Relaxed surfaces of NiIr2F9 (P321)

Miller indices refer to the conventional cell with roughly a = 5.1 Å, c = 7.2 Å. A slab's termination, or an adsorbate's site, needn't be the most stable one. Unless it was free, the lattice is the bulk crystal's, which may come from another functional.

A (01-11) slab (54 F, 12 Ir and 6 Ni atoms, net moment 18 μB), relaxed in r2SCAN:
72
Lattice="4.9594 0 0 0 16.7413 0 0 0 25.3795" pbc="T T F"
F 3.099 3.078 7.14
F 4.342 6.029 7.318
F 1.742 14.308 7.314
F 3.391 12.326 8.294
F 1.503 1.178 8.429
F 0.892 3.896 8.432
F 3.958 9.558 8.351
F 1.606 6.793 8.605
F 4.015 15.178 8.562
Ir 2.492 2.825 8.889
Ir 4.944 11.187 8.894
Ir 0.059 5.644 9.022
Ir 2.5 14.001 9.006
F 1.55 10.043 9.248
Ni 0.095 0.001 9.254
F 4.024 1.709 9.266
Ni 2.598 8.38 9.291
F 3.413 4.544 9.481
F 0.931 12.884 9.515
F 4.137 7.258 9.695
F 1.59 15.593 9.707
F 1.898 2.488 10.73
F 4.396 10.865 10.727
F 0.806 5.204 10.83
F 3.292 13.569 10.797
F 4.171 16.4 10.947
F 1.701 8.027 10.976
F 4.007 3.373 12.125
F 3.324 6.086 12.107
F 1.548 11.729 12.098
F 0.843 14.446 12.1
F 1.502 0.505 12.258
F 3.996 8.892 12.284
Ir 4.929 5.013 12.64
Ir 2.46 13.377 12.614
Ni 2.457 2.204 12.69
Ni 0.023 10.574 12.69
Ir 4.929 16.136 12.74
Ir 2.46 7.772 12.765
F 1.502 3.903 13.122
F 3.996 12.256 13.095
F 4.007 1.034 13.254
F 0.843 6.703 13.28
F 1.548 9.42 13.281
F 3.324 15.062 13.273
F 4.171 4.749 14.432
F 1.701 13.122 14.404
F 0.806 15.945 14.549
F 1.898 1.92 14.65
F 3.292 7.58 14.582
F 4.396 10.284 14.652
F 1.59 5.555 15.673
F 4.137 13.891 15.685
F 0.931 8.265 15.864
F 3.413 16.605 15.898
F 4.024 2.698 16.114
Ni 0.095 4.407 16.125
F 1.55 11.106 16.131
Ni 2.598 12.769 16.089
Ir 2.5 7.148 16.374
Ir 0.059 15.504 16.358
Ir 2.492 1.582 16.491
Ir 4.944 9.962 16.486
F 4.015 5.971 16.818
F 1.606 14.356 16.775
F 0.892 0.511 16.947
F 1.503 3.229 16.95
F 3.958 11.591 17.029
F 3.391 8.822 17.086
F 1.742 6.841 18.066
F 4.342 15.12 18.061
F 3.099 1.329 18.24

A (10-11) slab (27 F, 6 Ir and 3 Ni atoms, net moment 11 μB), relaxed in r2SCAN with the first 14 atoms held:
36
Lattice="4.9594 0 0 2.4797 8.3706 0 0 0 25.3541" pbc="T T F"
F 1.84 2.141 10.846
F 3.343 7.814 10.821
F 4.044 4.963 11.051
Ir 2.48 0.417 11.477
F 1.555 4.395 12.002
F 5.713 7.047 12.104
F 4.035 1.328 12.207
Ir 4.959 5.306 12.732
F 1.565 0.759 13.158
F 4.32 3.582 13.362
F 3.343 6.28 13.388
Ni 4.959 1.759 13.948
F 5.823 5.61 14.508
F 6.799 8.308 14.533
F 4.734 1.403 5.891
F 3.033 3.364 6.654
Ir 4.223 2.194 7.444
F 6.573 7.221 7.411
F 0.536 0.96 8.397
F 4.076 6.647 8.452
Ir 2.508 7.465 9.018
F 3.751 3.048 9.115
F 1.918 5.643 9.56
F 3.384 0.108 9.71
Ni 2.52 3.967 10.394
F 1.5 2.659 14.905
Ir 2.508 6.542 15.18
F 3.938 2.038 15.835
F 3.255 4.826 15.834
F 4.125 7.35 15.941
Ni 3.009 0.276 16.125
Ir 2.425 3.17 16.591
F 6.579 7.195 16.838
F 5.9 4.142 17.13
F 1.86 1.384 17.261
F 3.401 3.506 18.132

A (01-12) slab (36 F, 8 Ir and 4 Ni atoms, net moment 16 μB), relaxed in r2SCAN with the first 16 atoms held:
48
Lattice="4.9594 0 0 0 11.1986 0 0 0 24.5052" pbc="T T F"
F 1.555 5.082 10.722
Ni 2.48 3.294 10.875
F 3.233 8.894 10.875
F 1.555 1.507 11.028
F 4.044 2.357 11.739
F 4.32 6.297 11.739
Ir 0 0.644 11.812
F 0.863 10.041 11.834
Ir 2.48 9.24 12.693
F 3.343 11.041 12.671
F 1.84 3.586 12.766
F 1.565 7.526 12.767
F 4.035 8.376 13.478
F 0.753 0.99 13.63
Ni 0 6.589 13.63
F 4.035 4.802 13.783
F 3.766 0.422 6.924
F 1.758 8.193 7.359
F 1.277 1.024 7.659
Ir 2.928 1.966 7.795
F 4.463 2.945 7.763
F 0.56 5.625 8.184
F 4.082 9.146 8.241
Ni 0.043 10.821 8.246
F 2.043 3.265 8.908
F 3.232 6.618 9.13
Ir 2.454 8.435 9.087
F 1.667 10.209 9.122
Ir 4.94 5.915 9.93
F 0.759 7.739 9.909
F 4.29 0.297 9.973
F 4.125 4.209 10.131
F 1.646 5.675 14.374
F 1.811 9.587 14.532
F 3.239 2.144 14.596
Ir 2.461 3.968 14.575
Ir 4.934 1.448 15.418
F 0.752 3.266 15.375
F 4.147 10.873 15.383
F 4.523 6.619 15.597
F 1.602 0.738 16.264
F 3.04 4.258 16.321
Ni 2.523 10.261 16.26
F 1.983 6.938 16.742
Ir 0.449 7.918 16.71
F 3.756 8.86 16.846
F 4.238 1.69 17.146
F 1.286 9.461 17.581

A (10-12) slab (36 F, 8 Ir and 4 Ni atoms, net moment 14 μB), relaxed in r2SCAN with the first 20 atoms held:
48
Lattice="4.9594 0 0 0 11.1986 0 0 0 26.0637" pbc="T T F"
F 4.32 2.696 11.549
Ir 0 0.861 11.577
Ni 0 4.61 11.596
F 4.32 6.523 11.643
Ir 0 8.358 11.615
F 0.753 10.209 11.596
F 1.555 1.481 12.566
F 3.343 9.062 12.555
F 1.565 5.294 12.671
F 4.044 0.631 13.277
F 4.035 4.444 13.382
F 0.863 8.061 13.393
Ir 2.48 8.765 14.333
F 1.84 10.6 14.305
Ni 2.48 1.315 14.352
F 1.84 3.228 14.399
Ir 2.48 5.064 14.371
F 3.233 6.914 14.352
F 0.863 5.768 15.311
F 4.035 9.385 15.321
F 1.731 1.222 7.27
F 4.265 4.597 7.821
F 4.107 0.101 8.007
F 2.464 6.399 8.535
F 1.887 10.014 8.675
Ir 2.549 0.687 8.859
Ir 2.792 4.486 8.902
Ni 2.436 8.246 9.117
F 3.244 2.563 9.155
F 4.194 8.571 9.777
F 0.94 1.322 9.854
F 1.229 4.42 10.036
F 3.345 0.123 10.605
F 1.61 7.654 10.712
F 4.015 1.814 15.564
F 1.544 1.068 16.117
F 3.395 4.713 16.12
F 1.658 8.581 16.144
Ni 4.942 9.078 16.937
F 0.734 3.518 17.044
Ir 0.037 5.399 17.117
Ir 0.056 1.64 17.244
F 4.346 7.281 17.204
F 4.58 10.903 17.458
F 1.597 6.027 17.916
F 3.504 2.19 18.185
F 4.15 5.085 18.732
F 1.042 1.456 18.8

A (10-10) slab (54 F, 12 Ir and 6 Ni atoms, net moment 18 μB), relaxed in r2SCAN with the first 32 atoms held:
72
Lattice="7.1848 0 0 0 9.9188 0 0 0 27.2049" pbc="T T F"
F 5.921 0.915 11.29
F 5.921 5.874 11.29
Ni 0 2.48 11.455
F 3.592 4.206 11.455
Ni 0 7.439 11.455
F 3.592 9.166 11.455
F 1.264 0.915 11.62
F 1.264 5.874 11.62
F 1.264 3.405 12.728
F 1.264 8.364 12.728
Ir 2.42 0 12.887
F 5.921 3.12 12.892
Ir 2.42 4.959 12.887
F 5.921 8.079 12.892
F 3.592 1.616 12.95
F 3.592 6.576 12.95
F 1.264 0.64 14.313
Ir 4.765 2.48 14.318
F 3.592 4.096 14.255
F 1.264 5.599 14.313
Ir 4.765 7.439 14.318
F 3.592 9.056 14.255
F 5.921 0.925 14.477
F 5.921 5.884 14.477
F 5.921 3.395 15.585
F 5.921 8.354 15.585
Ni 0 0 15.75
F 3.592 1.726 15.75
Ni 0 4.959 15.75
F 3.592 6.686 15.75
F 1.264 3.395 15.914
F 1.264 8.354 15.914
F 2.043 3.108 6.78
F 3.506 6.759 7.232
F 1.008 8.258 7.563
F 1.36 0.912 8.12
F 5.873 0.718 8.54
Ir 2.481 2.488 8.465
F 3.68 4.075 8.597
Ir 2.452 7.399 8.618
F 3.459 9.141 8.624
F 5.9 5.614 8.66
F 1.405 5.868 8.752
Ni 0.223 9.497 8.876
F 3.754 6.635 9.937
Ir 4.679 0.082 10.002
F 1.323 2.941 9.983
Ir 4.799 4.953 10.009
F 6.035 8.493 10.008
F 3.418 1.619 10.061
F 1.345 8.269 10.063
F 5.895 3.367 10.188
F 1.289 0.886 17.018
F 5.843 5.789 17.141
F 3.767 9.059 17.144
F 5.862 0.461 17.223
Ir 2.386 2.473 17.196
F 1.152 6.013 17.197
Ir 2.506 7.522 17.203
F 3.432 4.154 17.265
Ni 6.964 7.016 18.331
F 1.285 3.136 18.545
F 5.778 3.386 18.452
F 3.502 1.593 18.61
Ir 4.733 4.918 18.585
F 3.728 6.661 18.579
Ir 4.704 0.008 18.74
F 1.313 8.157 18.667
F 5.826 8.352 19.083
F 6.175 5.777 19.642
F 3.676 4.279 19.969
F 5.144 0.628 20.425

A (11-21) slab (45 F, 10 Ir and 5 Ni atoms, net moment 17 μB), relaxed in r2SCAN with the first 25 atoms held:
60
Lattice="8.7302 0 0 4.5043 7.4785 0 0 0 27.5502" pbc="T T F"
Ir 3.922 0.572 11.511
F 7.998 1.048 11.839
F 2.038 1.152 11.841
F 6.428 3.821 11.848
F 9.36 3.572 11.945
F 7.889 6.175 11.945
F 5.025 6.122 12.108
Ni 11.826 6.683 12.301
Ir 6.496 5.315 13.09
F 4.353 0.998 13.358
F 10.422 5.7 13.367
F 2.939 3.312 13.628
Ir 9.834 3.913 13.855
F 5.181 4.39 14.183
F 7.951 4.493 14.185
F 12.34 7.162 14.192
F 9.297 2.038 14.289
F 6.542 6.913 14.289
F 6.433 1.984 14.452
Ni 4.504 2.545 14.645
Ir 7.904 1.178 15.434
F 3.101 1.563 15.711
F 10.266 4.339 15.702
F 8.852 6.653 15.972
Ir 7.017 7.254 16.199
F 10.597 3.836 7.249
F 7.753 4.564 7.159
F 6.193 6.674 7.572
F 11.795 6.267 7.997
Ir 7.87 6.02 8.305
F 4.453 4.108 8.6
Ir 11.226 4.596 8.848
Ni 4.802 6.19 8.951
F 9.387 5.211 9.278
F 0.429 0.565 9.408
F 3.544 0.132 9.549
F 7.727 2.787 9.736
F 2.057 2.874 9.725
F 6.346 5.385 9.842
Ni 5.913 3.477 10.071
F 12.059 5.581 10.433
Ir 9.288 1.995 10.741
F 4.542 2.331 10.844
F 10.263 7.403 11.285
F 6.576 0.239 16.529
F 0.619 0.313 16.529
F 5.082 3.243 16.528
F 7.957 2.817 16.612
F 6.442 5.387 16.553
Ni 10.405 5.905 16.837
F 3.542 5.379 17.103
Ir 5.135 4.606 17.929
F 2.892 0.039 18.01
F 1.518 2.509 18.108
F 9.268 4.947 18.114
Ir 8.551 3.15 18.497
F 7.826 1.479 18.865
F 6.756 3.948 18.899
F 4.117 4.178 19.416
F 8.99 3.466 20.274

A (10-10) slab (27 F, 6 Ir and 3 Ni atoms, net moment 9 μB), relaxed in r2SCAN with the first 16 atoms held:
36
Lattice="4.9594 0 0 0 7.1848 0 0 0 27.0403" pbc="T T F"
F 4.044 5.921 11.29
Ni 2.48 0 11.455
F 0.753 3.592 11.455
F 4.044 1.264 11.62
F 1.555 1.264 12.728
Ir 0 2.42 12.887
F 1.84 5.921 12.892
F 3.343 3.592 12.95
F 4.32 1.264 14.313
F 0.863 3.592 14.255
Ir 2.48 4.765 14.318
F 4.035 5.921 14.477
F 1.565 5.921 15.585
Ni 0 0 15.75
F 3.233 3.592 15.75
F 1.565 1.264 15.914
F 3.115 3.578 7.236
F 1.567 1.071 7.495
F 4.283 5.893 8.504
Ir 2.432 2.488 8.601
F 0.75 3.519 8.58
F 4.041 1.4 8.654
Ni 0.522 0.161 8.865
F 3.209 3.692 9.999
Ir 4.903 4.715 9.985
F 1.551 5.961 9.985
F 1.677 1.287 10.055
F 3.987 1.223 17.036
Ir 2.457 2.424 17.181
F 0.873 3.65 17.163
F 4.425 5.776 17.157
F 1.723 1.453 18.605
F 3.435 3.518 18.571
Ir 0.089 4.737 18.658
F 1.652 5.747 18.756
F 4.301 5.508 20.162

A (11-20) slab (45 F, 10 Ir and 5 Ni atoms, net moment 15 μB), relaxed in r2SCAN with the first 21 atoms held:
60
Lattice="7.1848 0 0 0 8.5899 0 0 0 27.4101" pbc="T T F"
F 3.592 4.295 12.009
F 3.592 1.495 12.119
F 3.592 7.095 12.119
F 1.264 0.165 12.821
F 5.921 3.022 12.811
F 1.264 5.568 12.811
F 5.921 8.425 12.821
F 1.264 2.858 13.096
F 5.921 5.732 13.096
Ir 2.42 1.432 13.736
Ni 0 4.295 13.736
Ir 4.765 7.158 13.736
F 3.592 0 14.489
F 3.592 2.8 14.599
F 3.592 5.79 14.599
F 1.264 1.273 15.291
F 5.921 4.13 15.301
F 1.264 4.459 15.301
F 5.921 7.317 15.291
F 5.921 1.437 15.576
F 1.264 7.153 15.576
F 3.762 6.852 7.186
F 1.569 0.402 7.302
F 5.869 8.454 7.867
F 0.951 2.86 8.179
F 6.146 5.773 8.186
Ir 2.265 1.429 8.681
Ir 4.806 7.173 8.704
Ni 7.168 4.337 8.957
F 3.517 8.577 9.333
F 3.684 5.791 9.647
F 3.503 2.744 9.685
F 5.851 4.203 10.333
F 1.327 4.405 10.313
F 5.872 7.418 10.33
F 1.402 1.284 10.406
F 5.975 1.486 10.614
F 1.237 7.146 10.601
Ir 2.437 5.735 11.248
Ni 0.012 0.012 11.278
Ir 4.744 2.86 11.257
Ni 0.03 0.011 16.196
Ir 4.721 2.823 16.216
Ir 2.446 5.756 16.217
F 3.491 1.467 17.003
F 3.549 4.259 16.974
F 3.565 7.183 17.084
F 1.393 0.303 17.715
F 5.981 8.353 17.725
F 5.863 2.886 17.831
Ni 7.169 4.273 17.783
F 5.755 5.587 17.836
F 1.262 5.671 17.79
F 1.343 2.965 18.252
Ir 4.797 7.107 18.659
Ir 2.528 1.475 18.787
F 3.821 0.093 19.459
F 3.588 5.933 19.463
F 5.978 7.09 20.096
F 1.952 1.688 20.537
